Relaxed surfaces of NiAl2O4 (P4122)

Miller indices refer to the conventional cell with roughly a = 5.7 Å, c = 8.0 Å. A slab's termination, or an adsorbate's site, needn't be the most stable one. Unless it was free, the lattice is the bulk crystal's, which may come from another functional.

A (110) slab (32 Al, 16 Ni and 64 O atoms), relaxed in r2SCAN+U:
112
Lattice="7.9976 0 0 0 8.0597 0 0 0 30.017" pbc="T T F"
O 4.074 0.656 7.749
O 2.35 2.692 7.701
O 7.946 4.956 7.81
O 5.705 2.69 7.862
Ni 7.841 3.051 7.933
Ni 1.846 5.04 7.922
O 3.864 5.039 7.923
O 7.818 1.094 8.028
O 2.21 7.102 8.029
O 5.89 7.057 7.957
Al 2.278 0.94 8.127
Al 5.931 0.857 8.068
Al 4.083 6.9 8.094
Al 4.007 3.223 8.173
Al 7.013 6.004 8.862
O 1.827 0.786 9.866
O 6.049 0.919 9.912
Al 7.963 0.974 9.929
O 0.058 2.882 9.95
O 1.928 5.108 9.948
O 0.052 7.085 9.89
O 3.9 7.061 9.937
Ni 6.049 3.001 9.972
O 4.048 3.095 9.993
Ni 3.988 5.076 10.039
Al 1.941 6.968 9.985
O 6.051 5.038 10.051
Al 1 3.984 10.973
Al 4.977 8.037 10.981
O 7.935 1.009 11.831
Ni 1.992 0.977 11.927
O 4.033 1.125 11.932
Al 4.003 2.993 11.902
Al 6.015 5.028 11.949
O 2.04 6.984 11.859
O 2.11 3.033 12.028
O 5.914 3.099 12.003
O 4.101 4.924 12.033
O 5.937 6.911 11.964
Ni 7.983 7.036 11.963
O 7.913 4.972 12.052
Al 7.007 2.024 12.968
Al 2.99 5.985 12.989
O 3.908 3.034 13.868
O 0.106 3.093 13.931
O 1.906 4.908 13.946
O 6.104 4.977 13.884
Ni 3.996 0.98 13.959
O 1.94 1.094 13.979
Al 2.011 2.98 13.977
Al 0.007 5.027 13.99
O 0.063 6.914 13.999
Ni 6.001 7.032 13.979
O 6.056 1.006 14.079
O 3.939 7.007 14.092
Al 4.999 4.005 14.942
Al 1.007 8.035 15.017
O 2.067 2.977 15.867
O 7.948 5.035 15.88
O 4.1 0.879 16.013
Al 6 0.997 15.969
O 5.943 2.884 15.96
Ni 0.006 3.002 15.98
Ni 2.01 5.01 16
O 4.066 5.124 15.979
Al 3.995 7.01 15.982
O 5.9 7.123 16.028
O 7.9 0.947 16.075
O 2.098 7.064 16.09
Al 3.016 1.955 16.97
Al 6.997 6.054 16.99
O 1.906 0.894 17.926
O 6.091 0.942 17.907
O 3.897 7.063 17.931
Al 7.989 0.998 18.01
O 0.069 2.881 17.995
Ni 6.021 3.006 17.996
Ni 4.014 5.007 18.032
O 1.974 5.155 18.027
O 0.092 7.129 17.956
O 3.967 2.955 18.1
O 6.069 5.039 18.127
Al 2.003 7.023 18.057
Al 1.029 4.007 18.978
Al 5.006 8.014 18.986
Ni 2.018 1.046 19.92
O 7.953 1.008 19.908
O 4.078 1.079 20.011
Al 4.065 2.938 19.974
O 2.107 3.031 20.022
O 7.955 4.949 20.047
Al 6.041 5.004 20.03
O 5.949 6.912 20.009
Ni 7.955 7.03 19.987
O 1.958 7.125 19.965
O 5.954 3.055 20.069
O 4.179 4.816 20.093
Al 6.991 1.974 21.097
Al 3.728 4.97 21.831
Al 2 7.253 21.786
Al 1.923 2.87 21.864
O 3.797 3.073 21.93
Al 0.076 4.887 21.891
O 6.186 5.124 21.931
O 2.143 1.01 22.036
Ni 4.16 1.011 22.037
O 0.116 3.027 22.002
Ni 6.164 7.081 22.026
O 6.058 0.926 22.149
O 0.302 6.72 22.097
O 1.932 4.686 22.211
O 3.656 6.722 22.258

A (110) slab (32 Al, 16 Ni and 64 O atoms), relaxed in r2SCAN+U:
112
Lattice="7.9976 0 0 0 8.0597 0 0 0 30.0993" pbc="T T F"
O 5.955 0.86 7.841
O 4.014 7.205 7.836
O 0.02 2.854 7.939
O 1.92 5.208 7.937
O 1.998 0.75 7.97
Ni 6.053 3.048 7.988
Ni 3.883 5.024 7.989
O 7.951 7.305 7.975
O 4.078 2.889 8.072
O 5.862 5.168 8.075
Al 3.987 0.995 8.187
Al 7.973 1.074 8.164
Al 1.93 6.987 8.163
Al 5.943 7.062 8.189
Al 0.971 4.029 8.907
O 7.909 1.048 9.974
O 3.92 1.205 9.972
Al 3.952 3.05 10.002
O 5.888 3.12 10.028
O 4.053 4.94 10.028
Al 5.99 5.01 10.005
O 6.022 6.854 9.973
O 2.031 7.011 9.972
Ni 1.934 1.016 10.064
O 2.046 3.095 10.058
O 7.896 4.965 10.059
Ni 0.007 7.044 10.069
Al 6.944 2.065 11.048
Al 2.996 5.996 11.046
O 3.872 3.074 11.924
O 6.07 4.986 11.925
Ni 3.967 0.997 11.988
Al 1.965 3.018 12.036
O 0.062 3.124 12.005
O 1.882 4.936 12.005
Al 7.977 5.041 12.037
Ni 5.974 7.063 11.989
O 6.011 1.031 12.142
O 1.907 1.133 12.07
O 0.036 6.926 12.072
O 3.93 7.028 12.141
Al 4.97 4.03 13.005
Al 0.972 0 13.084
O 2.031 2.999 13.933
O 7.911 5.06 13.934
Al 5.966 1.019 14.025
O 5.912 2.907 14.015
O 4.029 5.152 14.015
Al 3.975 7.04 14.025
O 4.063 0.91 14.067
O 7.873 0.974 14.142
Ni 7.972 3.033 14.058
Ni 1.97 5.026 14.058
O 2.068 7.085 14.141
O 5.878 7.15 14.068
Al 2.971 1.975 15.05
Al 6.97 6.085 15.05
O 1.879 0.91 16.032
O 6.067 0.974 15.958
Ni 5.969 3.033 16.042
Ni 3.973 5.027 16.042
O 0.064 7.15 16.032
O 3.874 7.086 15.958
Al 7.974 1.019 16.074
O 0.031 2.907 16.085
O 1.913 5.152 16.085
Al 1.967 7.04 16.074
O 3.912 3 16.166
O 6.029 5.061 16.166
Al 4.971 0 17.016
Al 0.972 4.03 17.094
O 7.929 1.031 17.958
O 4.035 1.133 18.027
O 5.906 6.927 18.03
O 2.012 7.028 17.957
Ni 1.975 0.997 18.11
Al 3.978 3.019 18.062
O 5.88 3.124 18.095
O 4.061 4.936 18.094
Al 5.964 5.041 18.064
Ni 7.966 7.062 18.112
O 2.071 3.074 18.174
O 7.871 4.985 18.175
Al 6.995 2.064 19.053
Al 2.945 5.995 19.052
Ni 4.005 1.015 20.03
O 3.897 3.095 20.041
O 6.045 4.965 20.042
Ni 5.933 7.044 20.035
O 6.03 1.048 20.128
O 2.023 1.205 20.126
O 0.054 3.12 20.072
Al 1.991 3.05 20.094
O 1.889 4.939 20.071
Al 7.951 5.01 20.097
O 7.918 6.855 20.128
O 3.91 7.012 20.125
Al 4.97 4.031 21.192
Al 1.944 0.997 21.91
Al 5.929 1.073 21.936
Al 3.974 6.986 21.935
Al 7.985 7.064 21.912
O 1.863 2.892 22.024
O 0.079 5.171 22.027
O 3.952 0.755 22.124
Ni 7.882 3.036 22.11
Ni 2.055 5.012 22.112
O 5.996 7.31 22.129
O 5.919 2.852 22.162
O 4.019 5.206 22.161
O 0.015 0.855 22.263
O 1.956 7.199 22.258
